Relaxed point defects in ZnIn2O4 (P4122)

Each is one defect in a periodic cell, named by the atoms that it adds and removes. Nearby atoms may have rearranged, and its site needn't be the most stable one. Unless it was free, the lattice is the bulk crystal's, which may come from another functional.

One O vacancy (In32O63Zn16, charge +2), loosely relaxed in r2SCAN:
111
Lattice="6.3045 6.3045 -8.8939 6.3045 -6.3045 -8.8939 -6.3045 6.3045 -8.8939" pbc="T T T"
Zn 4.813 6.309 -24.494
O 6.188 4.787 -24.31
O 4.518 6.39 -22.359
O 4.755 3.326 -22.291
Zn 6.311 4.806 -22.252
O 7.861 3.313 -22.201
O 6.369 4.781 -20.165
O 3.008 1.569 -19.963
O 9.298 1.576 -19.975
In 7.798 3.161 -20.048
O 3.006 4.708 -20.04
O 3.01 7.881 -20.04
In 4.739 4.709 -18.897
Zn 6.266 1.475 -18.001
O 1.545 0.084 -17.903
O 7.781 0.107 -17.913
O 7.773 2.959 -17.858
O 1.543 6.4 -17.919
In 3.127 1.5 -17.812
In 9.431 1.498 -17.815
O 1.564 3.012 -17.835
Zn -0.005 7.795 -17.777
In 3.152 7.803 -17.812
O 1.559 9.306 -17.83
O 11.044 0.087 -17.687
O 4.801 2.954 -17.694
O 4.759 6.382 -17.693
O 4.794 0.125 -17.63
In 7.899 4.676 -16.664
In 1.517 4.754 -16.692
In 1.516 11.033 -16.68
O -0.052 1.552 -15.691
O 9.623 1.559 -15.701
O -0.094 7.857 -15.667
Zn 4.649 -0.117 -15.602
O 3.369 1.554 -15.625
In -1.488 3.147 -15.6
In 4.678 3.254 -15.587
Zn -1.497 6.303 -15.561
Zn 4.811 6.324 -15.573
O 3.304 7.859 -15.646
In -1.515 9.463 -15.569
O 3.243 -1.594 -15.522
O 9.596 -1.557 -15.491
O 6.166 -1.489 -15.478
O 6.201 4.689 -15.473
O 3.237 4.789 -15.517
O -0.095 4.74 -15.398
In 1.586 7.899 -14.477
In 1.588 1.587 -14.448
In 8.836 1.58 -13.818
O 4.735 -0.049 -13.54
O 4.727 3.28 -13.457
O -1.541 6.17 -13.453
O 4.762 6.22 -13.485
O 4.735 -2.992 -13.416
Zn 6.288 -1.458 -13.368
O -1.889 3.029 -13.435
Zn 6.298 4.81 -13.355
O 7.826 -3.015 -13.291
In 9.431 -1.562 -13.321
In 3.142 -1.501 -13.343
O 1.534 3.31 -13.272
In 3.152 4.825 -13.336
Zn 0.056 4.888 -13.348
O 1.518 -0.075 -13.226
O 7.845 -0.106 -13.195
O 7.833 3.309 -13.247
O 1.572 6.251 -13.232
In -1.613 7.872 -12.29
In 4.782 1.572 -12.248
In -1.389 1.545 -12.04
O 6.357 -1.55 -11.258
O 0.064 4.718 -11.276
O 6.362 4.773 -11.25
O 2.995 -1.555 -11.182
O 3.009 4.781 -11.178
In 7.773 -3.156 -11.119
Zn 1.557 -0.018 -11.089
Zn 7.75 -0.029 -11.096
O 3.062 1.569 -11.06
In 1.57 3.177 -11.082
In 7.783 3.198 -11.075
O -3.296 4.781 -11.148
Zn 1.493 6.31 -11.148
O 0.073 7.849 -11.106
O 6.372 -4.758 -11.002
O 6.403 1.555 -10.989
O 0.224 1.532 -10.894
In 4.717 -1.564 -10.009
In -1.566 4.743 -9.998
In 4.727 4.729 -10
O 1.587 0.05 -8.976
Zn 6.285 -4.827 -8.909
O 4.728 -3.297 -8.864
In 3.172 1.495 -8.88
O -1.557 3.002 -8.861
O 1.597 3.03 -8.915
O 4.775 0.074 -8.759
Zn 0.053 1.462 -8.835
O 4.759 3.011 -8.832
In 1.573 4.771 -7.753
O -0.089 1.545 -6.791
O 3.308 1.554 -6.702
In -1.511 3.141 -6.682
O 3.306 -1.572 -6.602
In 1.567 1.571 -5.567
In 3.128 -1.487 -4.434
O 1.53 -0.082 -4.337
In -1.577 1.58 -3.355
Zn 1.459 0.012 -2.235

One Zn vacancy (In32O64Zn15, charge -2), loosely relaxed in r2SCAN:
111
Lattice="6.3045 6.3045 -8.8939 6.3045 -6.3045 -8.8939 -6.3045 6.3045 -8.8939" pbc="T T T"
Zn 4.886 6.319 -24.496
O 6.239 4.718 -24.31
O 4.744 3.29 -22.28
O 4.743 6.191 -22.336
O 7.861 3.296 -22.17
Zn 6.294 4.823 -22.22
O 6.368 4.748 -20.109
O 2.981 4.753 -20.071
O 3.003 1.571 -19.958
In 7.802 3.149 -20.002
O 3.025 7.865 -19.976
O 6.387 1.545 -19.913
In 4.689 4.701 -18.892
O 7.845 0.11 -17.92
O 1.732 3.137 -17.859
O 1.546 6.419 -17.913
O 1.553 9.295 -17.853
In 3.068 1.493 -17.768
Zn 6.305 1.489 -17.792
In 9.543 1.493 -17.815
O 7.853 2.981 -17.85
In 3.156 7.817 -17.806
O 4.764 0.109 -17.663
O 4.759 2.982 -17.731
O 4.75 6.386 -17.679
O 10.884 -0.078 -17.582
In 1.592 4.766 -16.673
In 1.558 11.035 -16.68
O 6.223 1.546 -15.67
O -0.09 7.855 -15.675
Zn 4.823 0.004 -15.573
O 3.308 1.556 -15.594
O 9.606 1.571 -15.624
In -1.429 3.126 -15.633
In 4.808 3.15 -15.579
Zn -1.483 6.299 -15.565
Zn 4.833 6.301 -15.575
O 3.289 7.874 -15.63
In -1.515 9.459 -15.557
O 3.296 -1.566 -15.505
O 9.576 -1.602 -15.466
O 6.233 -1.543 -15.466
O -0.114 1.522 -15.486
O 6.241 4.749 -15.471
O 3.321 4.761 -15.502
O -0.06 4.782 -15.442
In 7.9 1.57 -14.471
In 1.566 7.885 -14.451
In 1.583 1.578 -14.429
O 4.754 -0.083 -13.46
O -1.538 6.228 -13.46
O 4.753 6.216 -13.49
O 4.728 -2.991 -13.421
Zn 6.308 -1.486 -13.35
O -1.542 3.314 -13.419
O 4.747 3.296 -13.41
Zn 6.314 4.824 -13.36
O 7.845 -2.992 -13.267
In 3.144 -1.499 -13.347
In 9.442 -1.515 -13.325
O 1.577 3.313 -13.267
O 7.864 3.29 -13.301
Zn -0.003 4.819 -13.339
In 3.16 4.806 -13.34
O 1.552 -0.089 -13.197
O 7.844 -0.077 -13.228
O 1.551 6.222 -13.228
In -1.561 1.583 -12.278
In 4.722 7.883 -12.259
In 4.736 1.58 -12.237
In -1.595 7.874 -12.216
O 6.369 4.717 -11.27
O 2.984 -1.543 -11.185
O 6.366 -1.523 -11.246
O -3.275 4.705 -11.221
O 3.007 4.739 -11.182
O 0.071 4.761 -11.223
In 7.735 -3.18 -11.054
Zn 1.471 -0.004 -11.112
Zn 7.788 -0.005 -11.124
O 3.013 1.569 -11.059
In 1.497 3.163 -11.11
In 7.819 3.153 -11.13
Zn 1.481 6.309 -11.116
O 2.998 7.861 -11.094
O 6.392 1.549 -11.015
O 0.081 1.551 -11.005
In 4.712 -1.54 -10.014
In 4.744 4.731 -10.006
In -1.608 4.768 -9.999
O -4.579 6.227 -9.104
O 1.551 0.082 -9.008
Zn -0.002 1.479 -8.898
In 3.146 1.513 -8.883
Zn 6.303 1.498 -8.899
O 1.558 3.016 -8.946
O 4.576 -3.169 -8.828
O 4.757 0.114 -8.776
O -1.56 3.016 -8.848
O 4.75 2.99 -8.834
In 1.615 -1.604 -7.795
In 1.608 4.768 -7.797
O -0.082 1.553 -6.789
O 3.279 1.559 -6.713
In -1.498 3.163 -6.684
O 3.323 -1.552 -6.616
In 1.561 1.583 -5.516
In 3.166 -1.513 -4.468
O 1.561 -0.114 -4.352
O 0.115 1.521 -2.307
Zn 1.419 0.013 -2.189

One Zn vacancy (In32O64Zn15, charge -1, atomic moments summing to 0.9 μB), relaxed in r2SCAN:
111
Lattice="6.3045 6.3045 -8.8939 6.3045 -6.3045 -8.8939 -6.3045 6.3045 -8.8939" pbc="T T T"
Zn 4.867 6.316 -24.486
O 6.227 4.73 -24.321
O 4.749 6.201 -22.362
O 4.744 3.295 -22.28
O 7.86 3.296 -22.179
Zn 6.299 4.814 -22.223
O 6.365 4.749 -20.12
O 2.989 4.755 -20.073
O 3.003 1.568 -19.956
In 7.802 3.15 -20.013
O 3.028 7.864 -19.978
O 6.386 1.547 -19.907
In 4.696 4.711 -18.894
O 7.841 0.118 -17.914
O 1.73 3.137 -17.856
O 1.547 6.419 -17.916
O 1.554 9.295 -17.856
In 3.075 1.511 -17.77
Zn 6.305 1.497 -17.791
In 9.535 1.513 -17.813
O 7.839 2.979 -17.848
In 3.159 7.814 -17.806
O 4.768 0.116 -17.669
O 4.769 2.979 -17.732
O 4.754 6.384 -17.675
O 10.876 -0.079 -17.575
In 1.593 4.774 -16.67
In 1.56 11.019 -16.672
O 6.222 1.548 -15.675
O -0.088 7.855 -15.675
Zn 4.821 0.006 -15.569
O 3.302 1.553 -15.602
O 9.605 1.568 -15.626
In -1.437 3.131 -15.634
In 4.806 3.149 -15.567
Zn -1.483 6.3 -15.565
Zn 4.83 6.302 -15.573
O 3.291 7.873 -15.631
In -1.516 9.452 -15.554
O 3.298 -1.559 -15.512
O 9.584 -1.588 -15.469
O 6.229 -1.541 -15.465
O -0.117 1.511 -15.507
O 6.242 4.749 -15.461
O 3.322 4.757 -15.502
O -0.062 4.776 -15.442
In 7.895 1.571 -14.466
In 1.569 7.879 -14.453
In 1.582 1.574 -14.425
O 4.755 -0.084 -13.464
O -1.543 6.227 -13.461
O 4.756 6.212 -13.485
O 4.73 -2.994 -13.418
O -1.542 3.309 -13.424
O 4.748 3.296 -13.401
Zn 6.309 4.815 -13.358
O 7.845 -2.995 -13.265
In 3.146 -1.501 -13.348
Zn 6.308 -1.487 -13.348
In 9.441 -1.517 -13.324
O 1.574 3.309 -13.271
O 7.865 3.296 -13.3
Zn -0.003 4.817 -13.341
In 3.158 4.804 -13.339
O 1.549 -0.093 -13.202
O 7.849 -0.078 -13.228
O 1.55 6.221 -13.224
In -1.559 1.585 -12.271
In 4.722 7.88 -12.263
In 4.733 1.573 -12.235
In -1.591 7.875 -12.221
O 6.382 4.729 -11.259
O 2.983 -1.548 -11.186
O 6.367 -1.528 -11.247
O -3.28 4.718 -11.218
O 3.006 4.745 -11.176
O 0.076 4.763 -11.225
In 7.742 -3.173 -11.054
Zn 1.474 -0.004 -11.114
Zn 7.788 -0.004 -11.124
O 3.012 1.568 -11.058
In 7.822 3.146 -11.132
In 1.497 3.159 -11.112
Zn 1.483 6.309 -11.12
O 3.001 7.857 -11.087
O 0.081 1.549 -11.006
O 6.392 1.55 -11.013
In 4.711 -1.531 -10.016
In 4.743 4.715 -10.014
In -1.6 4.757 -10.006
O -4.57 6.225 -9.112
O 1.548 0.079 -9.012
Zn -0.001 1.48 -8.898
In 3.143 1.508 -8.882
Zn 6.305 1.497 -8.898
O 1.56 3.018 -8.947
O 4.579 -3.169 -8.831
O 4.757 0.115 -8.772
O -1.56 3.018 -8.847
O 4.75 2.99 -8.831
In 1.608 -1.594 -7.794
In 1.6 4.758 -7.789
O -0.082 1.551 -6.788
O 3.277 1.56 -6.711
In -1.498 3.159 -6.682
O 3.316 -1.55 -6.615
In 1.559 1.585 -5.523
In 3.169 -1.516 -4.469
O 1.555 -0.104 -4.326
O 0.118 1.51 -2.287
Zn 1.438 0.012 -2.2

One In vacancy (In31O64Zn16, charge -3), loosely relaxed in r2SCAN:
111
Lattice="6.3045 6.3045 -8.8939 6.3045 -6.3045 -8.8939 -6.3045 6.3045 -8.8939" pbc="T T T"
Zn 4.819 6.307 -24.462
O 6.227 4.753 -24.334
O 4.763 3.311 -22.302
O 4.75 6.222 -22.35
O 7.875 3.298 -22.174
In 3.15 4.794 -22.222
Zn 6.315 4.828 -22.245
O 6.411 4.776 -20.151
O 3.036 4.769 -20.058
O 9.32 1.56 -19.973
In 7.818 3.16 -20.006
O 3.005 7.862 -19.96
O 6.421 1.547 -19.947
In 1.606 3.092 -19.897
In 4.756 4.734 -18.89
O 7.907 3.017 -17.863
O 1.543 6.42 -17.908
Zn 6.168 1.472 -17.839
In 9.46 1.509 -17.792
O 1.379 3.081 -17.818
O 4.934 3.083 -17.763
In 3.154 7.821 -17.792
O 1.556 9.302 -17.848
Zn 0.141 1.472 -17.745
O 4.765 6.42 -17.678
O 4.936 -0.041 -17.595
O 11.04 0.093 -17.648
In 1.551 4.735 -16.695
In 7.834 4.713 -16.679
O 6.234 1.556 -15.684
In 4.705 3.095 -15.685
O -0.079 7.863 -15.681
Zn 4.747 0.03 -15.625
O -0.112 1.546 -15.636
O 9.598 1.561 -15.612
In -1.508 3.16 -15.579
Zn -1.486 6.311 -15.566
Zn 4.828 6.295 -15.574
O 3.305 7.863 -15.624
In -1.499 9.471 -15.569
O 3.283 -1.613 -15.489
O 9.58 -1.564 -15.51
O 6.179 4.735 -15.462
O 3.273 4.769 -15.526
O 6.239 -1.568 -15.397
O 3.384 1.505 -15.357
O -0.103 4.776 -15.437
In 1.585 1.578 -14.48
In 7.857 1.568 -14.465
In 1.586 7.889 -14.454
O -1.541 6.22 -13.478
O 4.737 6.234 -13.478
O 4.731 -3.023 -13.399
O 4.799 -0.136 -13.414
O -1.567 3.298 -13.411
O 4.757 3.324 -13.433
In 3.161 4.793 -13.361
Zn 6.291 4.797 -13.377
O 7.858 -2.981 -13.255
In 3.162 -1.494 -13.341
Zn 6.323 -1.51 -13.313
O 1.546 3.311 -13.284
O 7.882 3.282 -13.291
Zn -0.004 4.827 -13.344
O 1.548 -0.084 -13.215
O 7.876 -0.071 -13.211
O 1.56 6.222 -13.237
In 4.719 1.589 -12.303
In -1.581 1.584 -12.239
In -1.583 7.881 -12.212
O 6.376 4.737 -11.292
O 0.08 4.754 -11.254
O -3.377 7.807 -11.332
O 3.034 -1.554 -11.168
O 6.435 -1.573 -11.228
O -3.279 4.689 -11.199
O 3.033 4.742 -11.18
Zn 1.49 0.007 -11.128
Zn 7.783 -0.011 -11.115
O 3.012 1.571 -11.073
In 1.503 3.168 -11.123
In 7.795 3.154 -11.126
Zn -4.741 6.332 -11.063
Zn 1.489 6.307 -11.125
O 6.38 -4.753 -11.005
O 0.083 1.558 -11.01
O 6.365 1.551 -11.027
In 4.778 -1.592 -10.012
In -1.594 4.775 -9.995
In 4.777 4.773 -10.005
O -4.926 6.267 -9.093
O 1.55 0.089 -9.014
O 1.563 3.019 -8.953
O 1.574 6.4 -9.044
Zn 0.005 1.498 -8.887
In 3.155 1.508 -8.899
Zn 6.305 1.498 -8.909
O 4.709 -3.287 -8.828
O 4.758 0.089 -8.784
O -1.552 2.998 -8.842
O 4.747 3.02 -8.844
In -4.707 4.774 -7.803
In 1.53 4.773 -7.793
O -0.056 1.552 -6.77
O 3.296 1.57 -6.723
In -1.487 3.155 -6.67
O 3.274 -1.555 -6.627
In 1.589 1.59 -5.492
In 3.148 -1.494 -4.452
O 1.511 -0.135 -4.381
In -1.547 1.57 -3.329

One In vacancy (In31O64Zn16, charge -2, atomic moments summing to 0.9 μB), relaxed in r2SCAN:
111
Lattice="6.3045 6.3045 -8.8939 6.3045 -6.3045 -8.8939 -6.3045 6.3045 -8.8939" pbc="T T T"
Zn 4.819 6.307 -24.459
O 6.227 4.755 -24.342
O 4.754 6.222 -22.353
O 4.76 3.307 -22.301
O 7.874 3.295 -22.181
In 3.153 4.796 -22.223
Zn 6.313 4.826 -22.246
O 6.412 4.77 -20.151
O 3.035 4.761 -20.058
O 9.316 1.556 -19.966
In 7.816 3.155 -20.012
O 3.007 7.864 -19.958
O 6.409 1.541 -19.93
In 1.597 3.1 -19.908
In 4.759 4.735 -18.891
O 7.898 3.007 -17.858
O 1.543 6.417 -17.911
O 1.557 9.311 -17.85
Zn 0.112 1.495 -17.757
Zn 6.198 1.496 -17.826
In 9.459 1.506 -17.793
O 1.376 3.076 -17.825
O 4.935 3.079 -17.756
In 3.155 7.818 -17.792
O 11.056 0.095 -17.66
O 4.766 6.416 -17.673
O 4.937 -0.01 -17.591
In 1.549 4.736 -16.694
In 7.838 4.716 -16.677
O -0.101 1.541 -15.655
O 6.239 1.558 -15.682
In 4.714 3.103 -15.676
O -0.082 7.861 -15.685
Zn 4.759 0.033 -15.606
O 9.602 1.558 -15.619
In -1.507 3.156 -15.573
Zn -1.487 6.309 -15.566
Zn 4.824 6.298 -15.572
O 3.302 7.865 -15.626
In -1.503 9.466 -15.57
O 3.29 -1.591 -15.509
O 9.586 -1.56 -15.512
O 3.273 4.761 -15.527
O 6.225 -1.552 -15.404
O 3.392 1.502 -15.364
O 6.188 4.738 -15.45
O -0.104 4.771 -15.436
In 1.587 1.575 -14.476
In 7.866 1.569 -14.459
In 1.582 7.881 -14.459
O -1.545 6.217 -13.474
O 4.74 6.23 -13.475
O 4.73 -3.019 -13.401
O 4.803 -0.132 -13.436
O -1.566 3.294 -13.405
O 4.764 3.326 -13.426
In 3.156 4.798 -13.362
Zn 6.289 4.793 -13.374
O 7.853 -2.981 -13.262
In 3.16 -1.498 -13.348
Zn 6.325 -1.514 -13.316
O 1.549 3.308 -13.284
O 7.882 3.288 -13.288
Zn -0.004 4.825 -13.344
O 1.55 -0.087 -13.219
O 7.875 -0.075 -13.214
O 1.554 6.221 -13.234
In 4.723 1.584 -12.298
In -1.576 1.577 -12.232
In -1.584 7.879 -12.216
O 6.391 4.755 -11.284
O -3.385 7.801 -11.322
O 3.033 -1.56 -11.173
O 6.428 -1.57 -11.238
O -3.286 4.712 -11.182
O 3.027 4.744 -11.18
O 0.081 4.756 -11.247
Zn 1.489 0.005 -11.128
Zn 7.786 -0.008 -11.118
O 3.016 1.567 -11.076
In 7.801 3.149 -11.127
In 1.505 3.162 -11.121
Zn 1.487 6.307 -11.128
O 6.376 -4.751 -11.007
O 0.086 1.555 -11.006
O 6.368 1.554 -11.026
In 4.775 -1.588 -10.016
In -1.584 4.768 -9.994
In 4.77 4.755 -10.015
O -4.929 6.295 -9.098
O 1.55 0.085 -9.015
O 1.562 3.018 -8.952
O 1.556 6.4 -9.032
Zn 0.005 1.495 -8.887
In 3.154 1.507 -8.899
Zn 6.304 1.495 -8.909
O 4.717 -3.297 -8.833
O 4.757 0.085 -8.784
O -1.552 3.006 -8.84
O 4.747 3.018 -8.845
In -4.715 4.768 -7.802
In 1.537 4.756 -7.781
O -0.06 1.553 -6.769
O 3.292 1.566 -6.722
In -1.491 3.152 -6.669
O 3.275 -1.561 -6.623
In 1.585 1.587 -5.499
In 3.151 -1.499 -4.448
O 1.507 -0.131 -4.356
In -1.556 1.57 -3.335
Zn 1.551 0.031 -2.188

One interstitial O atom (In32O65Zn16, charge -1, atomic moments summing to 0.9 μB), loosely relaxed in r2SCAN:
113
Lattice="6.3045 6.3045 -8.8939 6.3045 -6.3045 -8.8939 -6.3045 6.3045 -8.8939" pbc="T T T"
O 6.246 4.792 -24.366
Zn 4.85 6.344 -24.437
O 4.794 6.229 -22.372
O 4.774 3.322 -22.319
O 7.875 3.299 -22.171
Zn 6.312 4.819 -22.202
O 3.047 4.852 -20.178
O 6.357 4.727 -20.096
O 3.022 1.571 -19.992
In 7.822 3.155 -19.992
O 3.031 7.908 -19.959
O 9.338 1.551 -19.948
In 4.642 4.649 -18.864
O 2.415 3.401 -18.018
O 1.584 0.159 -17.888
O 1.554 6.425 -17.911
Zn 0.022 1.429 -17.79
Zn 6.344 1.436 -17.782
In 3.266 1.488 -17.824
In 9.414 1.475 -17.763
O 7.772 2.936 -17.838
O 0.121 3.437 -17.84
Zn 0.025 7.789 -17.792
In 3.169 7.795 -17.79
O 1.59 9.342 -17.835
O 4.805 0.029 -17.664
O 11.086 0.136 -17.69
O 4.946 2.931 -17.726
O 4.757 6.352 -17.68
In 1.529 4.739 -16.684
O -0.066 1.581 -15.68
O -0.057 7.874 -15.674
O 9.634 -1.547 -15.551
O 6.232 1.519 -15.636
O 3.315 1.556 -15.638
O 9.634 1.554 -15.589
In -1.472 3.21 -15.583
In 4.831 3.154 -15.578
Zn 4.855 6.267 -15.586
O 3.308 7.863 -15.622
In -1.463 9.479 -15.586
O 3.32 -1.563 -15.505
O 6.239 -1.578 -15.45
Zn 4.843 -0.007 -15.549
O 6.283 4.737 -15.469
O 3.315 4.75 -15.503
Zn -1.468 6.33 -15.54
O -0.058 4.814 -15.346
In 1.6 1.562 -14.453
In 7.905 1.617 -14.445
In 1.596 7.876 -14.442
O 4.752 -0.08 -13.477
O 4.793 6.217 -13.462
O 4.749 -3.023 -13.407
Zn 6.337 -1.468 -13.378
In 9.469 -1.486 -13.395
O -1.547 3.293 -13.391
O 4.781 3.298 -13.4
In 3.183 4.795 -13.352
Zn 6.342 4.833 -13.369
O -1.522 6.243 -13.427
O 7.895 -3.008 -13.278
In 3.171 -1.51 -13.323
O 7.88 -0.056 -13.267
O 1.601 3.278 -13.28
O 7.88 3.332 -13.264
In -3.118 4.823 -13.299
Zn 0.022 4.834 -13.317
O 1.557 -0.094 -13.219
O 1.596 6.22 -13.216
In -1.548 1.561 -12.231
In 4.76 1.566 -12.24
In -1.549 7.916 -12.241
O 6.403 -1.467 -11.36
O 3.042 -1.56 -11.167
Zn 7.826 0.037 -11.156
O 0.117 4.727 -11.239
O 3.032 4.738 -11.177
O 6.416 4.801 -11.213
In 7.814 -3.068 -11.065
Zn 1.487 -0.046 -11.096
O 3.042 1.551 -11.064
In 1.536 3.125 -11.123
In 7.82 3.186 -11.1
O -3.277 4.77 -11.14
Zn 1.508 6.3 -11.139
O 6.425 -4.723 -11.015
O 0.109 1.523 -10.993
O 6.417 1.575 -11.014
O 0.122 7.823 -11.043
In 4.845 -1.577 -9.999
In -1.535 4.689 -10.011
In 4.748 4.75 -10.007
O 1.589 0.049 -9.003
O 1.583 2.974 -8.957
O 1.559 6.332 -9.021
Zn 0.025 1.413 -8.893
In 3.184 1.484 -8.899
O 4.766 3.024 -8.852
O 4.799 0.108 -8.773
O -1.532 2.978 -8.835
O 4.114 -3.002 -8.689
In 1.672 -1.641 -7.805
In 1.587 4.686 -7.784
In -4.696 4.764 -7.788
O -0.061 1.526 -6.794
O 3.321 1.592 -6.729
In -1.489 3.129 -6.669
O 3.303 -1.479 -6.531
In 1.597 1.577 -5.555
O 1.566 -0.07 -4.318
In -1.55 1.569 -3.337
Zn 1.506 0.055 -2.252

One interstitial Zn atom (In32O64Zn17, charge +2), loosely relaxed in r2SCAN:
113
Lattice="6.3045 6.3045 -8.8939 6.3045 -6.3045 -8.8939 -6.3045 6.3045 -8.8939" pbc="T T T"
Zn 4.855 6.303 -24.451
O 6.276 4.762 -24.319
O 4.776 3.321 -22.283
O 4.783 6.245 -22.337
O 7.899 3.291 -22.206
In 3.182 4.824 -22.21
Zn 6.321 4.833 -22.229
In 7.852 3.137 -20.065
O 6.397 4.717 -20.122
O 2.985 4.781 -20.072
O 3.001 1.6 -19.953
O 2.989 7.902 -19.949
In 4.707 4.874 -18.955
Zn 6.021 1.935 -18.177
O 1.535 0.103 -17.902
O 1.47 3.047 -17.861
O 1.566 6.419 -17.902
O 4.78 0.23 -17.801
In 9.397 1.45 -17.762
In 3.039 1.575 -17.793
O 7.74 2.924 -17.85
Zn 0.009 7.79 -17.783
In 3.146 7.86 -17.777
O 1.546 9.345 -17.824
O 11.031 0.076 -17.661
O 4.593 3.156 -17.721
O 4.75 6.447 -17.653
Zn 6.371 0.002 -16.663
In 7.852 4.699 -16.688
In 1.543 4.763 -16.677
O -0.142 1.556 -15.701
O -0.06 7.821 -15.688
O 9.521 1.571 -15.614
O 3.159 1.708 -15.626
In -1.557 3.16 -15.578
In 4.738 3.263 -15.553
Zn -1.486 6.298 -15.575
O 3.321 7.949 -15.619
O 6.428 -1.584 -15.544
O 3.366 -1.454 -15.509
O 6.086 1.539 -15.507
O -0.116 4.739 -15.454
O 3.258 4.831 -15.493
Zn 4.809 6.372 -15.544
In -1.415 9.436 -15.549
O 9.751 -1.546 -15.449
O 6.204 4.778 -15.449
Zn 4.374 0.251 -15.214
In 1.601 7.856 -14.465
In 1.432 1.598 -14.401
In 7.876 1.616 -14.36
O -1.582 6.219 -13.493
O 4.733 6.242 -13.459
O 4.792 -2.979 -13.423
O -1.599 3.317 -13.408
O 4.705 3.315 -13.395
Zn -0.026 4.837 -13.36
O 7.884 -2.981 -13.308
In 3.166 -1.546 -13.294
Zn 6.338 -1.467 -13.342
O 4.761 -0.094 -13.348
O 1.518 3.323 -13.284
O 7.819 3.345 -13.261
In 3.123 4.824 -13.323
Zn 6.275 4.852 -13.329
O 1.585 -0.093 -13.235
O 7.854 -0.081 -13.214
O 1.524 6.225 -13.221
In -1.634 7.879 -12.301
In -1.605 1.609 -12.23
In 4.731 1.629 -12.178
O 3.016 -1.596 -11.151
O 6.385 -1.525 -11.24
O 2.979 4.725 -11.156
O -3.333 4.792 -11.185
O 0.075 4.757 -11.244
O 6.369 4.783 -11.236
In 7.787 -3.126 -11.138
Zn 1.475 -0.017 -11.129
Zn 7.774 0.024 -11.099
O 2.988 1.528 -11.079
In 1.479 3.123 -11.145
In 7.791 3.191 -11.093
Zn 1.47 6.266 -11.118
O 0.091 7.842 -11.131
O 6.368 -4.732 -11.003
O 0.062 1.518 -11.022
O 6.388 1.58 -10.975
O 2.982 7.817 -11.04
In -1.606 4.749 -10.075
In 4.753 -1.602 -9.996
In 4.725 4.734 -10.009
O 1.544 0.021 -9.039
O 1.545 2.847 -9.015
Zn 6.239 -4.808 -8.918
Zn 0.002 1.446 -8.909
In 3.174 1.411 -8.92
O 1.602 6.162 -8.924
O 4.655 -3.323 -8.842
O 4.791 0.06 -8.773
O 4.688 3.017 -8.825
O -1.569 3.083 -8.848
In 1.914 4.369 -7.778
In -4.707 4.757 -7.775
O -0.072 1.583 -6.802
O 3.283 1.618 -6.747
In -1.453 3.21 -6.7
O 3.259 -1.548 -6.633
In 1.569 1.571 -5.555
In 3.116 -1.486 -4.466
O 1.526 -0.063 -4.32
In -1.587 1.59 -3.339
Zn 1.456 0.028 -2.229

One interstitial In atom (In33O64Zn16, charge +3), loosely relaxed in r2SCAN:
113
Lattice="6.3045 6.3045 -8.8939 6.3045 -6.3045 -8.8939 -6.3045 6.3045 -8.8939" pbc="T T T"
Zn 4.864 6.319 -24.432
O 6.31 4.77 -24.314
O 4.79 3.331 -22.272
O 4.799 6.255 -22.313
O 7.911 3.286 -22.222
In 3.182 4.836 -22.181
Zn 6.329 4.839 -22.223
In 4.682 7.925 -21.125
In 7.864 3.128 -20.08
O 6.404 4.697 -20.122
O 2.983 4.787 -20.052
O 3.012 1.595 -19.938
O 2.968 7.918 -19.946
In 4.715 4.884 -18.961
Zn 5.991 1.991 -18.266
O 1.55 0.086 -17.892
O 4.811 0.23 -17.892
O 7.72 2.891 -17.855
O 1.604 6.383 -17.893
In 9.414 1.482 -17.772
In 3.038 1.559 -17.789
O 1.468 3.025 -17.842
Zn 0.078 7.684 -17.752
In 3.149 7.868 -17.778
O 1.505 9.331 -17.803
O 11.041 0.116 -17.656
O 4.579 3.154 -17.719
O 4.743 6.45 -17.657
In 1.549 4.732 -16.66
In 7.843 4.672 -16.698
In 6.39 -0.159 -16.619
O -0.164 1.572 -15.696
O -0.084 7.844 -15.724
O 9.496 1.611 -15.622
O 3.123 1.748 -15.63
In 4.739 3.267 -15.559
Zn -1.511 6.312 -15.577
O 3.314 7.965 -15.625
O 3.445 -1.422 -15.516
O 6.209 4.75 -15.451
O -0.126 4.762 -15.467
O 3.271 4.835 -15.501
Zn 4.798 6.354 -15.542
In -1.399 9.47 -15.527
O 9.782 -1.466 -15.369
O 6.076 1.506 -15.448
Zn 4.239 0.342 -15.048
In 1.588 7.861 -14.488
In 1.389 1.593 -14.383
In 7.91 1.633 -14.311
O -1.591 6.23 -13.511
O 4.727 6.229 -13.452
O 4.824 -2.992 -13.425
O -1.624 3.335 -13.405
O 4.698 3.288 -13.402
Zn -0.035 4.844 -13.374
In 3.192 -1.583 -13.288
Zn 6.369 -1.513 -13.305
O 1.625 -0.107 -13.252
O 4.796 -0.117 -13.29
O 1.503 3.328 -13.301
In 3.118 4.813 -13.343
Zn 6.277 4.868 -13.345
O 1.519 6.223 -13.262
O 7.903 -2.99 -13.248
O 7.837 -0.071 -13.19
O 7.801 3.364 -13.243
In -1.645 7.884 -12.314
In 4.734 1.633 -12.143
O 0.078 4.766 -11.267
O 6.369 4.794 -11.252
O 3.022 -1.606 -11.151
O 6.395 -1.519 -11.208
In 1.462 3.111 -11.167
O 2.961 4.729 -11.193
O -3.363 4.802 -11.201
Zn 1.487 6.27 -11.172
O 0.106 7.832 -11.175
In 7.792 -3.128 -11.106
Zn 1.469 -0.028 -11.144
Zn 7.778 0.026 -11.09
O 0.052 1.498 -11.05
O 2.979 1.52 -11.081
In 7.774 3.201 -11.073
O 6.368 -4.737 -10.986
O 2.992 7.811 -11.05
O 6.36 1.602 -10.9
In -1.623 4.707 -10.147
In 4.721 4.836 -10.076
In 4.75 -1.579 -9.991
O 1.534 -0.017 -9.057
O 1.444 2.801 -9.058
O 1.719 6.092 -8.956
Zn 6.248 -4.8 -8.904
Zn -0.009 1.412 -8.916
In 3.129 1.392 -8.929
O 4.651 -3.289 -8.835
O 4.783 0.107 -8.778
O -1.607 3.111 -8.845
O 4.265 3.303 -8.736
In 2.27 4.248 -7.952
In -4.663 4.748 -7.757
O -0.092 1.516 -6.797
O 3.256 1.677 -6.758
In 4.735 -3.123 -6.681
In -1.416 3.18 -6.702
O 3.25 -1.522 -6.646
O 0.344 4.475 -6.637
In 1.55 1.612 -5.558
In 3.094 -1.461 -4.481
O 1.517 -0.036 -4.329
In -1.571 1.58 -3.34
Zn 1.458 0.043 -2.239
